Relaxed structures: P2/c GdTaO4(001) on Pmc21 InGaN2(010) [wurtzite (10-10)]

2 cells of GdTaO4(001) on 3 of InGaN2(010), with [010] along [001]; the film is strained by −0.2% and −2.5% in the plane and +1.2% along its normal. The learned potential PET-MAD placed the film on the substrate, for up to three pairs of terminations. DFT then relaxed up to 6 Å on each side of the interface, with the rest of the substrate held and the rest of the film rigid, and the same atoms of each slab alone.

The interface (24 Ga, 14 Gd, 24 In, 48 N, 56 O and 14 Ta atoms), relaxed in r2SCAN+rVV10:
180
Lattice="0 5.4497 0 -10.0234 0 0 0 0 56" pbc="T T F"
N -10.022 3.218 7.508
N -6.681 3.218 7.508
N -3.34 3.218 7.508
In -6.683 5.247 7.734
In -3.342 5.247 7.734
In -0.001 5.247 7.734
Ga -8.351 2.714 8.347
Ga -5.01 2.714 8.347
Ga -1.669 2.714 8.347
N -8.354 0.776 8.549
N -5.013 0.776 8.549
N -1.672 0.776 8.549
N -8.353 3.503 10.2
N -5.012 3.503 10.2
N -1.671 3.503 10.2
Ga -8.353 5.433 10.372
Ga -5.011 5.433 10.372
Ga -1.67 5.433 10.372
N -6.682 0.567 11.224
N -3.341 0.567 11.224
N 0 0.567 11.224
In -6.682 2.741 11.269
In -3.341 2.741 11.269
In 0 2.741 11.269
In -6.682 5.449 13.306
In -3.341 5.449 13.306
In 0 5.449 13.306
N -6.682 3.278 13.372
N -3.341 3.278 13.372
N 0 3.278 13.372
Ga -8.353 2.717 14.28
Ga -5.012 2.717 14.28
Ga -1.671 2.717 14.28
N -8.353 0.774 14.379
N -5.012 0.774 14.379
N -1.671 0.774 14.379
N -8.353 3.499 16.057
N -5.012 3.499 16.057
N -1.671 3.499 16.057
Ga -8.353 5.442 16.156
Ga -5.012 5.442 16.156
Ga -1.671 5.442 16.156
N -6.682 0.553 17.065
N -3.341 0.553 17.065
N 0 0.553 17.065
In -6.682 2.724 17.131
In -3.341 2.724 17.131
In 0 2.724 17.131
N -6.682 3.278 19.22
N -3.341 3.278 19.22
N 0 3.278 19.22
In -6.682 5.449 19.154
In -3.341 5.449 19.154
In 0 5.449 19.154
Ga -8.353 2.717 20.129
Ga -5.012 2.717 20.129
Ga -1.671 2.717 20.129
N -8.353 0.774 20.228
N -5.012 0.774 20.228
N -1.671 0.774 20.228
N -8.353 3.499 21.905
N -5.012 3.499 21.905
N -1.671 3.499 21.905
Ga -8.353 5.442 22.004
Ga -5.012 5.442 22.004
Ga -1.671 5.442 22.004
N -6.682 0.553 22.913
N -3.341 0.553 22.913
N 0 0.553 22.913
In -6.682 2.724 22.979
In -3.341 2.724 22.979
In 0 2.724 22.979
In -6.707 0.017 25.003
In -3.301 0.003 25.002
N -3.316 3.285 25.043
In -0.002 0.026 25.05
N -6.702 3.297 25.053
N -0.001 3.296 25.06
Ga -5.006 2.731 25.886
N -4.999 0.794 26.01
Ga -8.371 2.749 25.971
Ga -1.655 2.72 25.965
N -8.344 0.807 26.131
N -1.679 0.778 26.157
N -4.996 3.51 27.642
N -1.665 3.499 27.735
N -8.369 3.555 27.756
Ga -5.013 5.444 27.765
Ga -8.305 0.046 27.955
Ga -1.689 5.431 27.991
In -6.671 2.647 28.615
In -3.354 2.594 28.608
N -6.566 0.55 28.838
In -10.014 2.729 28.82
N -3.434 0.479 28.898
N -0.003 0.574 28.86
O -6.277 3.659 30.48
O -3.581 3.214 30.638
O -0.891 3.837 30.563
O -8.527 2.215 30.652
Gd -4.901 5.374 30.811
Gd -9.739 0.304 31.186
Ta -2.171 3.358 31.847
Ta -7.315 2.915 31.858
O -6.093 1.387 32.214
O -1.147 1.683 32.157
O -8.477 4.381 32.471
O -3.391 4.855 32.607
O -6.13 4.367 33.064
O -1.041 4.649 33.054
O -3.173 2.126 33.279
O -8.258 1.76 33.364
Ta -2.078 0.665 33.902
Ta -6.907 0.483 33.979
Gd -9.541 3.477 34.297
Gd -4.483 3.569 34.297
O -5.8 1.678 34.871
O -0.852 1.673 34.884
O -8.253 5.247 35.292
O -3.236 5.342 35.301
O -0.876 4.607 35.715
O -5.904 4.681 35.68
O -8.393 2.675 36.066
O -3.381 2.675 36.066
Gd -9.734 0.944 36.857
Gd -4.722 0.944 36.857
Ta -7.229 3.898 36.854
Ta -2.218 3.898 36.854
O -6.06 2.678 37.641
O -1.049 2.678 37.641
O -8.553 4.613 38.135
O -3.542 4.613 38.135
O -6.204 5.278 38.252
O -1.192 5.278 38.252
O -8.696 1.764 38.743
O -3.684 1.764 38.743
Ta -7.529 0.543 39.531
Ta -2.517 0.543 39.531
Gd -5.024 3.497 39.531
Gd -0.012 3.497 39.531
O -6.361 1.764 40.318
O -1.349 1.764 40.318
O -8.854 5.28 40.812
O -3.842 5.28 40.812
O -6.504 4.612 40.928
O -1.492 4.612 40.928
O -8.996 2.675 41.416
O -3.985 2.675 41.416
Gd -5.326 0.944 42.208
Gd -0.314 0.944 42.208
Ta -7.833 3.898 42.204
Ta -2.821 3.898 42.204
O -6.664 2.678 42.992
O -1.652 2.678 42.992
O -9.155 4.668 43.415
O -4.143 4.668 43.415
O -6.796 5.27 43.642
O -1.784 5.27 43.642
O -9.248 1.844 44.038
O -4.236 1.844 44.038
Ta -8.127 0.613 44.853
Ta -3.115 0.613 44.853
Gd -5.604 3.518 44.865
Gd -0.592 3.518 44.865
O -6.965 1.819 45.705
O -1.954 1.819 45.705
O -9.445 5.23 45.95
O -4.433 5.23 45.95
O -7.005 4.692 46.438
O -1.993 4.692 46.438
O -9.6 2.605 46.76
O -4.588 2.605 46.76
Gd -5.776 0.929 47.492
Gd -0.764 0.929 47.492
Ta -8.304 3.738 47.536
Ta -3.292 3.738 47.536
O -7.225 2.539 48.422
O -2.213 2.539 48.422
O -9.205 4.965 48.573
O -4.193 4.965 48.573

The strained slab of P2/c GdTaO4(001) alone (14 Gd, 56 O and 14 Ta atoms), relaxed in r2SCAN+rVV10:
84
Lattice="0 5.4497 0 -10.0234 0 0 0 0 32" pbc="T T F"
O -5.899 5.037 6.916
O -0.888 5.037 6.916
O -7.84 2.646 7.064
O -2.829 2.646 7.064
Gd -9.261 0.987 7.949
Gd -4.249 0.987 7.949
Ta -6.75 3.809 7.979
Ta -1.738 3.809 7.979
O -5.445 2.659 8.717
O -0.433 2.659 8.717
O -8.054 4.754 9.082
O -3.042 4.754 9.082
O -5.623 5.279 9.537
O -0.611 5.279 9.537
O -8.062 1.881 9.774
O -3.05 1.881 9.774
Ta -6.934 0.656 10.649
Ta -1.922 0.656 10.649
Gd -9.448 3.574 10.64
Gd -4.436 3.574 10.64
O -5.821 1.89 11.466
O -0.809 1.89 11.466
O -8.262 5.329 11.868
O -3.251 5.329 11.868
O -5.911 4.715 12.099
O -0.899 4.715 12.099
O -8.391 2.736 12.535
O -3.38 2.736 12.535
Gd -9.732 1.005 13.326
Gd -4.721 1.005 13.326
Ta -7.228 3.959 13.323
Ta -2.216 3.959 13.323
O -6.058 2.739 14.111
O -1.047 2.739 14.111
O -8.551 4.673 14.604
O -3.54 4.673 14.604
O -6.202 5.338 14.721
O -1.19 5.338 14.721
O -8.694 1.825 15.212
O -3.683 1.825 15.212
Ta -7.527 0.603 16
Ta -2.515 0.603 16
Gd -5.022 3.557 16
Gd -0.01 3.557 16
O -6.359 1.825 16.787
O -1.347 1.825 16.787
O -8.852 5.34 17.281
O -3.84 5.34 17.281
O -6.502 4.672 17.397
O -1.49 4.672 17.397
O -8.995 2.736 17.886
O -3.983 2.736 17.886
Gd -5.324 1.005 18.677
Gd -0.312 1.005 18.677
Ta -7.831 3.959 18.674
Ta -2.819 3.959 18.674
O -6.662 2.739 19.461
O -1.65 2.739 19.461
O -9.153 4.728 19.884
O -4.141 4.728 19.884
O -6.794 5.331 20.111
O -1.782 5.331 20.111
O -9.246 1.904 20.508
O -4.234 1.904 20.508
Ta -8.125 0.673 21.322
Ta -3.113 0.673 21.322
Gd -5.602 3.578 21.334
Gd -0.59 3.578 21.334
O -6.963 1.88 22.174
O -1.952 1.88 22.174
O -9.443 5.291 22.419
O -4.431 5.291 22.419
O -7.003 4.752 22.907
O -1.991 4.752 22.907
O -9.598 2.666 23.229
O -4.586 2.666 23.229
Gd -5.774 0.99 23.961
Gd -0.762 0.99 23.961
Ta -8.302 3.799 24.005
Ta -3.29 3.799 24.005
O -7.223 2.599 24.891
O -2.212 2.599 24.891
O -9.203 5.026 25.042
O -4.191 5.026 25.042

The interface (24 Ga, 14 Gd, 24 In, 48 N, 56 O and 14 Ta atoms), relaxed in r2SCAN+rVV10:
180
Lattice="0 5.4497 0 -10.0234 0 0 0 0 56" pbc="T T F"
N -8.353 3.511 7.442
N -5.012 3.511 7.442
N -1.671 3.511 7.442
Ga -8.356 5.277 7.808
Ga -5.015 5.277 7.808
Ga -1.673 5.277 7.808
N -6.685 0.595 8.391
N -3.344 0.595 8.391
N -0.003 0.595 8.391
In -6.681 2.744 8.39
In -3.34 2.744 8.39
In 0.001 2.744 8.39
In -6.685 5.421 10.543
In -3.344 5.421 10.543
In -0.003 5.421 10.543
N -6.684 3.261 10.553
N -3.343 3.261 10.553
N -0.002 3.261 10.553
Ga -8.354 2.728 11.455
Ga -5.013 2.728 11.455
Ga -1.671 2.728 11.455
N -8.355 0.78 11.566
N -5.014 0.78 11.566
N -1.673 0.78 11.566
N -8.353 3.499 13.244
N -5.012 3.499 13.244
N -1.671 3.499 13.244
Ga -8.353 5.442 13.343
Ga -5.012 5.442 13.343
Ga -1.671 5.442 13.343
N -6.682 0.553 14.252
N -3.341 0.553 14.252
N 0 0.553 14.252
In -6.682 2.724 14.318
In -3.341 2.724 14.318
In 0 2.724 14.318
In -6.682 5.449 16.341
In -3.341 5.449 16.341
In 0 5.449 16.341
N -6.682 3.278 16.407
N -3.341 3.278 16.407
N 0 3.278 16.407
Ga -8.353 2.717 17.316
Ga -5.012 2.717 17.316
Ga -1.671 2.717 17.316
N -8.353 0.774 17.415
N -5.012 0.774 17.415
N -1.671 0.774 17.415
N -8.353 3.499 19.093
N -5.012 3.499 19.093
N -1.671 3.499 19.093
Ga -8.353 5.442 19.192
Ga -5.012 5.442 19.192
Ga -1.671 5.442 19.192
N -6.682 0.553 20.1
N -3.341 0.553 20.1
N 0 0.553 20.1
In -6.682 2.724 20.166
In -3.341 2.724 20.166
In 0 2.724 20.166
In -6.682 5.449 22.19
In -3.341 5.449 22.19
In 0 5.449 22.19
N -6.682 3.278 22.256
N -3.341 3.278 22.256
N 0 3.278 22.256
Ga -8.353 2.717 23.165
Ga -5.012 2.717 23.165
Ga -1.671 2.717 23.165
N -8.353 0.774 23.264
N -5.012 0.774 23.264
N -1.671 0.774 23.264
N -8.365 3.524 24.911
N -4.975 3.502 24.932
N -1.689 3.507 24.937
Ga -8.379 0.01 25.032
Ga -4.979 5.445 25.045
Ga -1.683 0.004 25.082
N -6.691 0.574 25.871
In -6.68 2.73 25.912
N -3.35 0.521 26.029
N -10.013 0.568 25.995
In -3.33 2.691 26.032
In -0.004 2.736 25.961
In -6.726 0.037 27.931
N -6.658 3.338 27.973
N -10.006 3.369 28.022
In -9.945 0.084 28.16
N -3.325 3.212 28.159
In -3.396 5.381 28.229
Ga -5.068 2.566 28.823
Ga -8.319 2.806 28.814
Ga -1.568 2.64 28.879
N -5.155 0.697 29.145
N -1.668 0.765 29.119
N -8.25 0.96 29.209
O -8.363 3.983 30.406
O -0.752 2.714 30.724
O -5.553 2.837 30.681
O -3.297 4.549 30.651
Gd -6.795 0.705 31.119
Gd -1.835 0.687 31.475
Ta -9.386 3.349 31.813
Ta -4.287 3.607 31.833
O -8.045 2.121 32.373
O -3.022 2.329 32.41
O -0.616 4.609 32.72
O -5.632 4.725 32.731
O -8.262 4.834 32.98
O -3.215 4.997 33.17
O -0.434 1.817 33.26
O -5.445 1.891 33.277
Ta -9.423 0.446 34.127
Ta -4.496 0.549 34.198
Gd -6.949 3.349 34.192
Gd -1.951 3.381 34.259
O -8.282 1.621 35.007
O -3.304 1.689 35.064
O -5.757 5.196 35.43
O -0.714 5.211 35.394
O -8.412 4.504 35.633
O -3.391 4.543 35.701
O -5.869 2.57 36.103
O -0.857 2.57 36.103
Gd -7.21 0.839 36.894
Gd -2.198 0.839 36.894
Ta -9.716 3.793 36.891
Ta -4.705 3.793 36.891
O -8.547 2.573 37.679
O -3.536 2.573 37.679
O -6.029 4.507 38.172
O -1.017 4.507 38.172
O -8.691 5.173 38.29
O -3.679 5.173 38.29
O -6.171 1.659 38.78
O -1.16 1.659 38.78
Ta -10.016 0.438 39.568
Ta -5.004 0.438 39.568
Gd -7.511 3.392 39.568
Gd -2.499 3.392 39.568
O -8.848 1.659 40.355
O -3.837 1.659 40.355
O -6.329 5.174 40.849
O -1.317 5.174 40.849
O -8.991 4.506 40.965
O -3.979 4.506 40.965
O -6.472 2.57 41.454
O -1.46 2.57 41.454
Gd -7.813 0.839 42.245
Gd -2.801 0.839 42.245
Ta -5.308 3.793 42.242
Ta -0.296 3.793 42.242
O -9.151 2.573 43.03
O -4.139 2.573 43.03
O -6.63 4.562 43.452
O -1.619 4.562 43.452
O -9.283 5.165 43.68
O -4.271 5.165 43.68
O -6.723 1.738 44.076
O -1.711 1.738 44.076
Ta -5.602 0.507 44.89
Ta -0.59 0.507 44.89
Gd -8.091 3.413 44.903
Gd -3.079 3.413 44.903
O -9.452 1.714 45.743
O -4.441 1.714 45.743
O -6.92 5.125 45.988
O -1.909 5.125 45.988
O -9.492 4.586 46.475
O -4.48 4.586 46.475
O -7.075 2.5 46.797
O -2.064 2.5 46.797
Gd -8.263 0.824 47.529
Gd -3.251 0.824 47.529
Ta -5.779 3.633 47.573
Ta -0.767 3.633 47.573
O -9.712 2.433 48.46
O -4.701 2.433 48.46
O -6.68 4.86 48.611
O -1.669 4.86 48.611
